Relaxed structures: R-3c LaAlO3(10-14) on I-42d CuGaSe2(110)

2 cells of LaAlO3(10-14) on 2 of CuGaSe2(110), with [20-2-1] along [1-10]; the film is strained by +4.7% and +3.2% in the plane and −1.8% along its normal. The learned potential PET-MAD placed the film on the substrate, for up to three pairs of terminations. DFT then relaxed up to 6 Å on each side of the interface, with the rest of the substrate held and the rest of the film rigid, and the same atoms of each slab alone.

The interface (28 Al, 24 Cu, 24 Ga, 28 La, 84 O and 48 Se atoms), relaxed in r2SCAN+rVV10:
236
Lattice="4.6083 6.4309 0 -8.9742 6.4309 0 0 0 56" pbc="T T F"
Se -3.401 2.473 7.115
Se -5.584 8.904 7.115
Se -7.938 5.701 7.456
Se -1.146 5.7 7.456
Ga -5.898 6.819 8.035
Ga 0.893 6.819 8.035
Cu -1.494 3.41 8.06
Cu -3.676 9.841 8.06
Cu -6.474 9.459 9.256
Cu 0.317 9.459 9.256
Se 0.098 2.423 9.469
Se -4.485 5.522 9.465
Se 2.306 5.522 9.465
Ga -2.25 6.434 9.454
Ga 4.541 6.435 9.454
Se -2.085 8.853 9.469
Ga -1.067 3.226 11.424
Se -7.863 5.647 11.444
Se -1.071 5.647 11.444
Cu -5.586 6.423 11.41
Cu 1.205 6.423 11.41
Se -5.537 8.832 11.4
Se 1.254 8.832 11.4
Ga -3.25 9.657 11.424
Cu 0 0 13.403
Se 0.021 2.399 13.418
Ga -4.487 3.215 13.403
Ga 2.304 3.215 13.403
Se -4.448 5.639 13.388
Se 2.343 5.639 13.388
Cu -2.183 6.431 13.403
Se -2.161 8.83 13.418
Se -3.356 2.424 15.396
Cu -1.091 3.215 15.381
Se -1.07 5.615 15.366
Ga -5.579 6.431 15.381
Ga 1.213 6.431 15.381
Se -5.539 8.855 15.396
Cu -3.274 9.646 15.381
Se -3.253 12.045 15.366
Se 0.039 2.424 17.344
Se -2.144 8.855 17.344
Ga 0 0 17.359
Cu -4.487 3.215 17.359
Cu 2.304 3.215 17.359
Se -4.466 5.615 17.374
Se 2.326 5.615 17.374
Ga -2.183 6.431 17.359
Ga -1.091 3.215 19.337
Cu -5.579 6.431 19.337
Cu 1.213 6.431 19.337
Se -5.557 8.83 19.322
Se 1.234 8.83 19.322
Ga -3.274 9.646 19.337
Se -7.843 5.639 19.352
Se -1.052 5.639 19.352
Cu 0 0 21.315
Se 0.021 2.399 21.33
Ga -4.487 3.215 21.315
Ga 2.304 3.215 21.315
Se -4.448 5.639 21.299
Se 2.343 5.639 21.299
Cu -2.183 6.431 21.315
Se -2.161 8.83 21.33
Se -3.356 2.424 23.308
Cu -1.091 3.215 23.293
Se -1.07 5.615 23.277
Ga -5.579 6.431 23.293
Ga 1.213 6.431 23.293
Se -5.539 8.855 23.308
Cu -3.274 9.646 23.293
Se -3.253 12.045 23.277
Se 0.047 2.421 25.226
Se -2.121 8.849 25.186
Cu -4.465 3.202 25.304
Se -4.436 5.604 25.267
Se 2.328 5.606 25.275
Ga -2.141 6.423 25.312
Ga 4.599 6.435 25.272
Cu -6.665 9.636 25.289
Cu -5.661 6.476 27.091
Ga -3.328 9.714 27.087
Ga -1.093 3.208 27.202
Se -0.959 5.608 27.318
Se -7.883 5.664 27.284
Cu 1.304 6.431 27.263
Se 1.258 8.826 27.28
Se -5.585 8.857 27.286
Se -2.07 8.692 28.837
Se 0.032 2.34 29.141
Ga -4.557 3.426 29.115
Se -4.621 5.776 29.114
Cu -2.301 6.275 29.139
Ga 2.212 3.361 29.212
Se 2.498 5.764 29.276
Cu -4.162 11.833 29.686
O -2.748 11.185 30.779
O -4.258 3.057 30.968
O -6.541 9.379 31.031
O -2.109 6.469 31.177
La -2.148 8.942 31.77
La -4.015 5.419 32
La 0.15 2.422 32.186
O -1.782 3.889 32.213
La 2.692 5.288 32.201
Al -7.372 5.609 32.266
Al -0.943 5.651 32.279
O -6.177 6.932 32.278
O 0.235 7.089 32.335
Al -5.511 8.637 32.336
Al 1.238 8.611 32.258
O -4.484 10.162 32.479
O 2.658 7.749 33.103
O 0.482 4.662 33.239
O -8.643 6.406 33.316
O -4.015 7.845 33.292
O -1.893 10.908 33.377
O -4.111 3.095 33.622
O -6.67 9.201 33.595
O -1.931 6.069 33.709
O 2.741 5.348 34.739
Al 3.676 7.093 34.726
O -0.027 2.388 34.808
Al 1.38 3.825 34.792
La -2.066 3.886 34.807
O -4.395 5.559 34.826
Al -3.076 7.06 34.76
La 0.197 7.091 34.809
La -4.114 10.221 34.779
Al -0.795 10.286 34.775
La -6.45 7.045 34.858
O -1.827 8.599 34.864
O 2.363 7.792 35.936
O -2.077 11.064 36.001
O 0.357 4.792 36.068
O -2.069 6.179 36.138
O -8.745 6.443 36.113
O -4.186 7.984 36.065
O -6.572 9.364 36.1
O -4.303 3.215 36.212
La 0.226 2.252 37.404
O -1.864 3.755 37.398
La -4.261 5.468 37.404
Al -0.866 5.469 37.403
La 2.525 5.469 37.404
O -6.351 6.97 37.398
O 0.13 7.184 37.406
Al -5.353 8.684 37.403
La -1.962 8.685 37.404
Al 1.437 8.684 37.403
O -4.357 10.399 37.406
Al -3.05 11.9 37.403
O -2.158 6.223 38.612
O 2.573 7.714 38.609
O -6.645 9.438 38.612
O -1.914 10.929 38.609
O -4.12 3.109 38.819
O 0.248 4.837 38.818
O -8.607 6.324 38.819
O -4.239 8.052 38.818
O 0.074 2.367 40.029
La -2.018 3.868 40.027
Al 1.381 3.867 40.026
O 2.688 5.368 40.021
O -4.413 5.582 40.029
La -6.505 7.083 40.027
Al -3.106 7.083 40.026
La 0.291 7.082 40.028
Al 3.686 7.083 40.026
O -1.799 8.584 40.021
La -4.196 10.297 40.028
Al -0.801 10.298 40.026
O -1.97 6.112 41.232
O 2.395 7.836 41.235
O -6.457 9.327 41.232
O -2.093 11.052 41.235
O -4.295 3.235 41.441
O 0.432 4.723 41.443
O -8.782 6.451 41.441
O -4.055 7.938 41.443
Al -3.163 2.266 42.65
O -1.855 3.767 42.644
Al -7.65 5.481 42.65
Al -0.857 5.481 42.65
La 2.534 5.482 42.65
O -6.342 6.982 42.644
Al -5.345 8.696 42.65
La -1.953 8.697 42.65
La 0.235 2.264 42.651
La -4.252 5.48 42.651
O 0.139 7.196 42.652
O -4.348 10.412 42.652
O -4.254 3.221 43.895
O 0.397 4.745 43.895
O -8.741 6.436 43.895
O -4.09 7.961 43.895
O -2.019 6.149 44.023
O 2.457 7.815 44.022
O -6.506 9.364 44.023
O -2.031 11.03 44.022
Al -0.894 0.64 45.278
O 0.087 2.358 45.303
Al -5.381 3.855 45.278
La -2.01 3.884 45.275
Al 1.364 3.887 45.28
O 2.677 5.371 45.296
O -4.4 5.573 45.303
La -6.497 7.099 45.275
Al -3.123 7.103 45.28
La 0.303 7.091 45.276
O -1.81 8.587 45.296
La -4.184 10.307 45.276
O -4.103 3.066 46.35
O -8.59 6.281 46.35
O 0.209 4.847 46.351
O -4.278 8.062 46.351
O -2.14 6.246 46.86
O 2.586 7.723 46.867
O -6.627 9.461 46.86
O -1.901 10.939 46.867
Al -3.349 2.4 47.82
Al -0.665 5.344 47.821
Al -7.836 5.615 47.82
Al -5.152 8.559 47.821
O -1.907 3.767 47.87
O -6.394 6.982 47.87
O 0.16 7.147 47.873
O -4.327 10.362 47.873
La 0.18 2.255 47.969
La 2.551 5.423 47.971
La -4.307 5.471 47.969
La -1.937 8.639 47.971
O -0.037 0.077 48.887
O -4.524 3.293 48.887
O 0.557 4.514 48.889
O -3.93 7.73 48.889

The strained slab of R-3c LaAlO3(10-14) alone (28 Al, 28 La and 84 O atoms), relaxed in r2SCAN+rVV10:
140
Lattice="4.6083 6.4309 0 -8.9742 6.4309 0 0 0 32" pbc="T T F"
O 2.213 3.165 7.126
O -6.073 4.357 7.119
O -2.167 6.388 7.114
O 2.802 7.658 7.205
La -1.878 8.642 8.027
O -4.208 10.774 8.05
La 0.142 2.285 8.112
Al -7.287 5.276 8.081
La 2.662 5.433 8.058
La -4.132 5.472 8.053
O -6.503 6.934 8.069
O -1.966 3.809 8.188
Al -1.006 5.609 8.246
O 0.197 7.213 8.213
Al -5.727 8.597 8.152
Al 1.607 8.538 8.26
O -4.139 7.998 8.842
O 0.389 4.694 9.158
O -4.321 3.225 9.263
O 0.147 0.217 9.418
O -1.959 6.133 9.672
O 2.357 7.946 9.745
O -6.441 9.266 9.657
O -2.091 11.105 9.653
O 2.665 5.349 10.72
O -4.399 5.642 10.732
O -1.869 8.585 10.727
La -4.204 10.305 10.7
Al -0.836 10.318 10.745
Al -0.971 0.7 10.801
O 0.035 2.475 10.85
Al 1.4 3.848 10.787
La -2.037 3.862 10.792
La -6.613 7.032 10.796
Al -3.048 7.033 10.848
La 0.303 7.09 10.798
O 0.316 4.859 12.043
O -4.18 8.032 12.005
O -4.225 3.166 12.051
O -8.716 6.394 12.103
O -6.604 9.407 12.144
O -2 10.983 12.117
O -2.113 6.185 12.167
O 2.47 7.722 12.162
La 0.212 2.267 13.416
O -1.878 3.769 13.409
La -4.275 5.483 13.416
Al -0.88 5.484 13.415
La 2.511 5.484 13.415
O -6.365 6.985 13.409
O 0.116 7.199 13.418
Al -5.368 8.699 13.415
La -1.976 8.7 13.415
Al 1.423 8.699 13.415
O -4.371 10.414 13.418
Al -3.064 11.915 13.415
O -2.172 6.237 14.624
O 2.559 7.729 14.62
O -6.659 9.453 14.624
O -1.928 10.944 14.62
O -4.134 3.124 14.831
O 0.234 4.852 14.83
O -8.621 6.339 14.831
O -4.253 8.067 14.83
O 0.059 2.382 16.041
La -2.033 3.883 16.038
Al 1.367 3.882 16.038
O 2.674 5.383 16.032
O -4.428 5.597 16.041
La -6.52 7.098 16.038
Al -3.121 7.098 16.038
La 0.277 7.096 16.039
Al 3.672 7.097 16.038
O -1.813 8.599 16.032
La -4.21 10.312 16.039
Al -0.815 10.313 16.038
O -1.984 6.127 17.244
O 2.38 7.851 17.247
O -6.472 9.342 17.244
O -2.107 11.067 17.247
O -4.309 3.25 17.453
O 0.418 4.737 17.454
O -8.796 6.465 17.453
O -4.069 7.953 17.454
Al -3.177 2.28 18.661
La 0.221 2.279 18.663
O -1.869 3.782 18.656
Al -7.664 5.496 18.661
La -4.266 5.495 18.663
Al -0.872 5.496 18.661
La 2.519 5.497 18.662
O -6.356 6.997 18.656
O 0.124 7.211 18.664
Al -5.359 8.711 18.661
La -1.968 8.712 18.662
O -4.363 10.427 18.664
O -4.269 3.236 19.907
O 0.383 4.76 19.907
O -8.756 6.451 19.907
O -4.104 7.976 19.907
O -2.034 6.164 20.035
O 2.442 7.83 20.034
O -6.521 9.379 20.035
O -2.045 11.045 20.034
Al -0.908 0.655 21.29
O 0.073 2.373 21.315
Al -5.395 3.87 21.29
La -2.024 3.899 21.287
Al 1.35 3.902 21.292
O 2.663 5.386 21.308
O -4.415 5.588 21.315
La -6.511 7.114 21.287
Al -3.138 7.118 21.292
La 0.289 7.106 21.288
O -1.825 8.602 21.308
La -4.198 10.322 21.288
O -4.117 3.08 22.362
O 0.195 4.862 22.363
O -8.604 6.296 22.362
O -4.292 8.077 22.363
O -2.155 6.261 22.872
O 2.572 7.738 22.879
O -6.642 9.476 22.872
O -1.915 10.954 22.879
Al -3.363 2.414 23.831
Al -0.679 5.359 23.833
Al -7.85 5.63 23.831
Al -5.166 8.574 23.833
O -1.921 3.782 23.882
O -6.408 6.997 23.882
O 0.146 7.162 23.885
O -4.341 10.377 23.885
La 0.166 2.27 23.981
La 2.536 5.438 23.982
La -4.321 5.486 23.981
La -1.951 8.654 23.982
O -0.051 0.092 24.898
O -4.539 3.308 24.898
O 0.543 4.529 24.901
O -3.944 7.745 24.901
